Relaxed surfaces of InAs3Cs6 (P21/m)

Miller indices refer to the conventional cell with roughly a = 10.5 Å, b = 6.4 Å, c = 12.2 Å, beta = 101.3°. A slab's termination, or an adsorbate's site, needn't be the most stable one. Unless it was free, the lattice is the bulk crystal's, which may come from another functional.

A (10-1) slab (6 As, 12 Cs and 2 In atoms), relaxed in r2SCAN+rVV10:
20
Lattice="6.3057 0 0 0 14.3443 0 0 0 24.5291" pbc="T T F"
Cs 4.729 4.212 8.313
Cs 4.729 0.183 8.737
Cs 1.576 6.502 8.987
As 1.576 2.896 9.506
Cs 4.729 10.636 10.166
As 1.576 12.777 10.594
As 4.729 6.969 10.706
In 1.576 0.953 11.242
Cs 1.576 9.392 11.796
Cs 4.729 3.381 12.001
Cs 1.576 5.157 12.528
Cs 4.729 13.491 12.733
In 4.729 7.585 13.287
As 1.576 1.569 13.823
As 4.729 10.105 13.935
Cs 1.576 12.246 14.363
As 4.729 5.642 15.023
Cs 4.729 2.036 15.542
Cs 1.576 8.355 15.792
Cs 1.576 4.326 16.216

A (10-1) slab with H added as an adsorbate (6 As, 12 Cs, 1 H and 2 In atoms, net moment 0.3 μB), relaxed in r2SCAN+rVV10 with the first 12 atoms held:
21
Lattice="6.3057 0 0 0 14.3443 0 0 0 24.5291" pbc="T T F"
Cs 4.729 4.212 7.063
Cs 4.729 0.183 7.487
Cs 1.576 6.502 7.737
As 1.576 2.896 8.256
Cs 4.729 10.636 8.916
As 1.576 12.777 9.344
As 4.729 6.969 9.456
In 1.576 0.953 9.992
Cs 1.576 9.392 10.546
Cs 4.729 3.381 10.751
Cs 1.576 5.157 11.278
Cs 4.729 13.491 11.483
In 4.731 7.674 11.94
As 1.577 1.594 12.581
As 4.73 10.075 12.822
Cs 1.577 12.296 13.184
As 4.729 5.626 13.699
Cs 4.729 1.734 14.461
Cs 1.576 8.413 14.612
H 4.747 6.507 14.952
Cs 1.574 4.144 15.15

A (10-1) slab with H added as an adsorbate (6 As, 12 Cs, 1 H and 2 In atoms, net moment 0.7 μB), relaxed in r2SCAN+rVV10 with the first 12 atoms held:
21
Lattice="6.3057 0 0 0 14.3443 0 0 0 24.5291" pbc="T T F"
Cs 4.729 4.212 7.063
Cs 4.729 0.183 7.487
Cs 1.576 6.502 7.737
As 1.576 2.896 8.256
Cs 4.729 10.636 8.916
As 1.576 12.777 9.344
As 4.729 6.969 9.456
In 1.576 0.953 9.992
Cs 1.576 9.392 10.546
Cs 4.729 3.381 10.751
Cs 1.576 5.157 11.278
Cs 4.729 13.491 11.483
In 4.731 7.362 12.011
As 1.574 1.566 12.565
As 4.736 9.985 12.688
Cs 1.577 12.395 13.293
As 4.726 5.676 13.923
H 4.736 9.77 14.2
Cs 4.726 1.931 14.396
Cs 1.578 8.23 14.621
Cs 1.573 4.202 15.078

A (10-1) slab with H added as an adsorbate (6 As, 12 Cs, 1 H and 2 In atoms, net moment 0.3 μB), relaxed in r2SCAN+rVV10 with the first 12 atoms held:
21
Lattice="6.3057 0 0 0 14.3443 0 0 0 24.5291" pbc="T T F"
Cs 4.729 4.212 7.063
Cs 4.729 0.183 7.487
Cs 1.576 6.502 7.737
As 1.576 2.896 8.256
Cs 4.729 10.636 8.916
As 1.576 12.777 9.344
As 4.729 6.969 9.456
In 1.576 0.953 9.992
Cs 1.576 9.392 10.546
Cs 4.729 3.381 10.751
Cs 1.576 5.157 11.278
Cs 4.729 13.491 11.483
In 4.725 7.597 11.986
As 1.552 1.769 12.575
As 4.746 10.141 12.574
H 1.43 0.403 13.258
Cs 1.585 11.814 13.389
As 4.698 5.624 13.688
Cs 4.707 2.234 14.588
Cs 1.541 5.073 15.238
Cs 4.752 8.607 15.678

A (10-1) slab with H added as an adsorbate (6 As, 12 Cs, 1 H and 2 In atoms, net moment 1 μB), relaxed in r2SCAN+rVV10 with the first 12 atoms held:
21
Lattice="6.3057 0 0 0 14.3443 0 0 0 24.5291" pbc="T T F"
Cs 4.729 4.212 7.063
Cs 4.729 0.183 7.487
Cs 1.576 6.502 7.737
As 1.576 2.896 8.256
Cs 4.729 10.636 8.916
As 1.576 12.777 9.344
As 4.729 6.969 9.456
In 1.576 0.953 9.992
Cs 1.576 9.392 10.546
Cs 4.729 3.381 10.751
Cs 1.576 5.157 11.278
Cs 4.729 13.491 11.483
In 4.719 7.453 12.011
As 1.611 1.707 12.489
As 4.678 9.954 12.65
Cs 1.584 12.605 13.59
As 4.828 5.674 13.858
Cs 4.81 1.796 14.405
H 4.821 13.322 14.43
Cs 1.436 8.397 14.534
Cs 1.674 4.252 14.961

A (10-1) slab with H added as an adsorbate (6 As, 12 Cs, 1 H and 2 In atoms, net moment 0.3 μB), relaxed in r2SCAN+rVV10 with the first 12 atoms held:
21
Lattice="6.3057 0 0 0 14.3443 0 0 0 24.5291" pbc="T T F"
Cs 4.729 4.212 7.063
Cs 4.729 0.183 7.487
Cs 1.576 6.502 7.737
As 1.576 2.896 8.256
Cs 4.729 10.636 8.916
As 1.576 12.777 9.344
As 4.729 6.969 9.456
In 1.576 0.953 9.992
Cs 1.576 9.392 10.546
Cs 4.729 3.381 10.751
Cs 1.576 5.157 11.278
Cs 4.729 13.491 11.483
In 4.729 7.57 12.032
As 1.578 1.806 12.548
As 4.729 10.105 12.685
Cs 1.577 12.063 13.214
H 1.571 0.529 13.393
As 4.731 5.637 13.78
Cs 4.731 2.084 14.571
Cs 1.57 8.359 14.599
Cs 1.579 4.509 15.266
